Relaxed surfaces of SrP2O6 (P21)

Miller indices refer to the conventional cell with roughly a = 7.5 Å, b = 18.9 Å, c = 7.5 Å, beta = 90.2°. A slab's termination, or an adsorbate's site, needn't be the most stable one. Unless it was free, the lattice is the bulk crystal's, which may come from another functional.

A (001) slab (96 O, 32 P and 16 Sr atoms), relaxed in r2SCAN+rVV10:
144
Lattice="7.3248 0 0 0 18.6074 0 0 0 32.3488" pbc="T T F"
O 0.445 6.837 7.62
O 3.383 4.619 7.7
O 5.575 5.743 8.02
O 5.114 8.909 8.246
O 6.055 2.55 8.425
O 0.351 4.516 8.6
P 4.114 5.528 8.613
P 7.05 5.973 8.584
O 3.477 6.979 8.6
Sr 0.196 8.925 8.848
O 2.62 9.262 8.886
Sr 3.646 2.593 9.037
P 3.885 8.49 8.966
O 1.226 2.274 9.108
P 7.28 3.042 9.106
O 4.198 5.003 10.027
O 6.983 6.556 9.975
O 4.374 8.365 10.503
O 6.784 3.332 10.617
O 7.199 9.349 11.261
O 6.929 0.102 11.447
O 4.183 11.658 11.395
O 3.951 2.318 11.467
O 1.974 10.568 11.71
P 0.052 3.706 12.033
O 1.32 4.496 11.954
O 2.507 7.424 11.97
P 3.887 7.998 11.956
O 1.35 13.666 12.014
O 2.598 16.304 12.197
O 3.645 18.569 12.192
P 0.537 10.207 12.288
O 7.122 11.635 12.289
Sr 3.77 4.783 12.431
Sr 0.09 6.907 12.391
P 3.403 10.878 12.381
O 0.411 2.269 12.642
O 4.92 7.122 12.595
Sr 3.777 13.923 12.596
Sr 0.117 16.4 12.625
P 6.977 0.866 12.719
P 4.022 1.447 12.681
O 3.961 9.417 12.697
P 0.171 13.112 12.736
O 6.261 13.955 12.657
O 6.274 4.389 12.78
O 4.99 16.527 12.935
P 3.632 17.138 12.887
O 5.518 1.325 13.196
O 0.603 9.643 13.66
O 3.215 11.568 13.7
O 0.256 0.101 13.859
O 3.217 1.86 13.852
O 0.634 12.972 14.255
O 3.07 17.405 14.349
O 3.382 4.679 14.932
O 0.312 6.898 14.915
O 3.356 14.248 14.989
O 0.392 15.993 15.009
O 5.515 5.767 15.476
O 6.145 11.737 15.552
P 0.068 12.541 15.681
O 4.942 8.991 15.801
P 3.585 17.712 15.833
O 4.825 18.535 15.816
O 6.164 2.578 15.956
O 0.357 4.641 16.003
P 4.029 5.514 15.982
P 6.992 6.081 15.981
O 3.375 6.967 15.953
Sr 0.084 9.331 16.044
Sr 3.709 11.607 16.114
Sr 3.653 2.304 16.234
Sr 7.277 0.027 16.305
O 7.005 13.944 16.346
O 1.197 11.882 16.393
P 3.333 14.817 16.367
P 0.369 15.385 16.368
O 3.987 16.271 16.396
P 3.776 8.408 16.516
O 2.536 9.231 16.532
O 2.42 18.294 16.547
P 7.293 3.238 16.668
O 1.217 2.433 16.796
O 1.847 15.071 16.873
O 6.969 6.689 17.34
O 4.005 4.944 17.36
O 3.98 13.983 17.417
O 7.05 16.202 17.434
O 4.291 8.102 18
O 6.728 3.668 18.094
O 7.106 9.405 18.49
O 4.145 11.164 18.497
O 4.147 2.264 18.649
O 6.759 0.339 18.689
O 1.844 10.629 19.153
O 2.372 7.223 19.414
P 3.73 7.834 19.461
P 7.19 3.809 19.613
P 0.384 10.169 19.63
O 1.087 13.693 19.569
O 3.4 0.113 19.651
O 1.1 4.651 19.692
Sr 7.245 7.096 19.724
P 3.34 10.751 19.668
O 6.951 11.573 19.707
Sr 3.585 4.619 19.753
O 2.441 16.426 19.754
Sr 3.591 14.086 19.918
P 3.958 1.575 19.967
Sr 7.272 16.211 19.957
P 6.824 0.904 20.061
O 0.239 2.331 20.06
O 4.763 7.001 20.152
O 3.717 9.265 20.157
O 6.012 4.362 20.335
P 7.31 13.01 20.316
O 6.041 13.8 20.395
O 4.855 16.728 20.378
P 3.475 17.302 20.393
O 5.388 1.264 20.639
O 0.432 9.405 20.901
O 3.411 11.621 20.882
O 3.178 2.354 20.954
O 0.162 0.045 21.088
O 0.578 12.635 21.732
O 2.988 17.668 21.846
O 3.164 14.307 22.322
O 0.378 15.859 22.374
O 6.135 11.577 23.24
P 0.082 12.346 23.243
Sr 3.716 11.896 23.311
P 3.476 17.794 23.383
Sr 7.166 18.229 23.501
O 4.742 18.566 23.463
O 7.011 13.82 23.749
P 3.248 14.831 23.735
O 3.884 16.283 23.749
P 0.312 15.276 23.765
O 1.306 11.853 23.923
O 2.247 18.213 24.103
O 1.786 15.047 24.329
O 3.979 13.923 24.649
O 6.916 16.14 24.729

A (100) slab (96 O, 32 P and 16 Sr atoms), relaxed in r2SCAN+rVV10:
144
Lattice="7.3328 0 0 0 18.6074 0 0 0 32.3967" pbc="T T F"
O 4.076 4.758 7.618
O 7.086 6.972 7.685
O 1.135 2.331 8.34
O 3.664 7.101 8.439
O 0.226 4.618 8.456
O 2.702 9.373 8.46
P 4.107 5.628 8.817
Sr 3.508 2.7 8.863
P 7.052 6.065 8.856
O 5.985 2.692 9.025
P 0.073 3.114 9.021
Sr 0.324 8.995 8.993
P 3.767 8.567 9.107
O 5.181 9.015 9.173
O 5.579 5.811 9.407
O 3.337 5.067 9.988
O 0.454 6.61 10.056
O 0.623 3.285 10.536
O 3.195 8.26 10.59
O 3.484 2.276 11.285
O 0.429 9.342 11.418
O 3.335 11.571 11.441
O 0.473 0.002 11.454
O 5.613 1.125 11.78
P 0.208 3.659 12.015
O 6.171 4.245 12.095
O 4.934 7.109 12.083
P 3.691 7.941 12.059
O 5.02 16.577 12.054
O 7.281 11.649 12.204
O 6.289 13.942 12.189
P 4.153 1.439 12.324
O 3.455 18.598 12.313
P 7.037 0.787 12.446
Sr 3.75 4.733 12.427
Sr 0.065 6.882 12.485
O 1.276 4.525 12.603
O 4.081 9.385 12.626
Sr 0.116 16.343 12.635
P 0.431 10.182 12.652
P 3.37 10.81 12.715
Sr 3.816 13.867 12.656
O 2.609 16.279 12.691
O 0.295 2.239 12.755
O 2.53 7.332 12.774
P 3.839 17.129 12.773
P 7.313 13.092 12.875
O 1.35 13.673 12.905
O 1.898 10.412 13.21
O 4.164 2.005 13.697
O 6.843 0.096 13.762
O 6.982 9.665 13.802
O 4.002 11.552 13.853
O 6.747 12.853 14.343
O 4.301 17.271 14.291
O 4.093 4.766 14.915
O 6.956 6.898 14.959
O 6.991 16.02 15.041
O 4.071 14.207 15.095
O 1.844 15.086 15.627
O 2.336 18.189 15.606
P 3.733 17.694 15.718
O 0.221 4.646 15.85
O 1.292 11.986 15.818
P 7.24 12.522 15.826
O 3.549 7.012 15.865
O 1.165 2.342 15.956
Sr 3.655 2.351 16.085
O 2.637 9.309 16.061
Sr 7.267 0.005 16.185
P 4.058 5.539 16.187
P 6.987 6.093 16.21
Sr 0.102 9.308 16.212
P 3.311 14.843 16.209
P 0.382 15.396 16.187
O 4.732 0.006 16.336
Sr 3.715 11.655 16.312
O 6.204 11.646 16.441
O 7.148 13.949 16.547
O 3.821 16.315 16.531
O 6.077 2.683 16.579
P 0.129 3.219 16.571
P 3.637 8.39 16.678
O 5.526 5.783 16.769
O 5.033 8.885 16.79
O 3.299 4.903 17.302
O 0.379 6.716 17.356
O 0.414 16.201 17.438
O 3.277 14.069 17.482
O 0.622 3.549 18.054
O 3.068 7.967 18.106
O 3.368 2.248 18.543
O 0.387 0.361 18.595
O 0.527 9.399 18.635
O 3.206 11.309 18.699
O 5.472 1.108 19.186
P 0.057 3.789 19.522
O 6.02 4.369 19.491
P 3.531 7.825 19.624
O 7.075 11.542 19.642
O 4.84 16.636 19.622
P 6.939 0.878 19.745
P 3.999 1.507 19.682
Sr 3.554 4.563 19.74
O 4.761 6.976 19.705
O 3.289 0.082 19.771
Sr 7.254 7.039 19.761
O 6.093 13.829 19.793
Sr 7.305 16.186 19.911
P 0.332 10.09 19.95
Sr 3.619 14.037 19.97
O 3.915 9.295 20.084
P 3.217 10.743 20.073
O 0.089 2.345 20.193
O 1.08 4.638 20.208
O 2.349 7.273 20.342
O 1.199 13.549 20.301
O 2.435 16.413 20.314
P 3.678 17.245 20.337
P 7.162 12.962 20.382
O 1.757 10.429 20.616
O 6.896 9.305 20.943
O 6.941 0.038 20.978
O 4.034 2.267 20.955
O 3.886 11.58 21.112
O 4.175 17.564 21.807
O 6.747 12.588 21.86
O 6.915 15.914 22.341
O 4.033 14.371 22.409
O 1.79 15.115 22.99
O 2.189 18.319 23.223
P 3.602 17.871 23.29
O 1.385 11.995 23.372
P 7.296 12.418 23.376
Sr 7.045 18.299 23.404
Sr 3.862 12.004 23.533
P 0.317 15.369 23.54
P 3.263 14.932 23.579
O 4.668 0.07 23.936
O 7.144 13.922 23.941
O 3.706 16.404 23.958
O 6.235 11.635 24.057
O 0.283 16.276 24.712
O 3.294 14.062 24.779
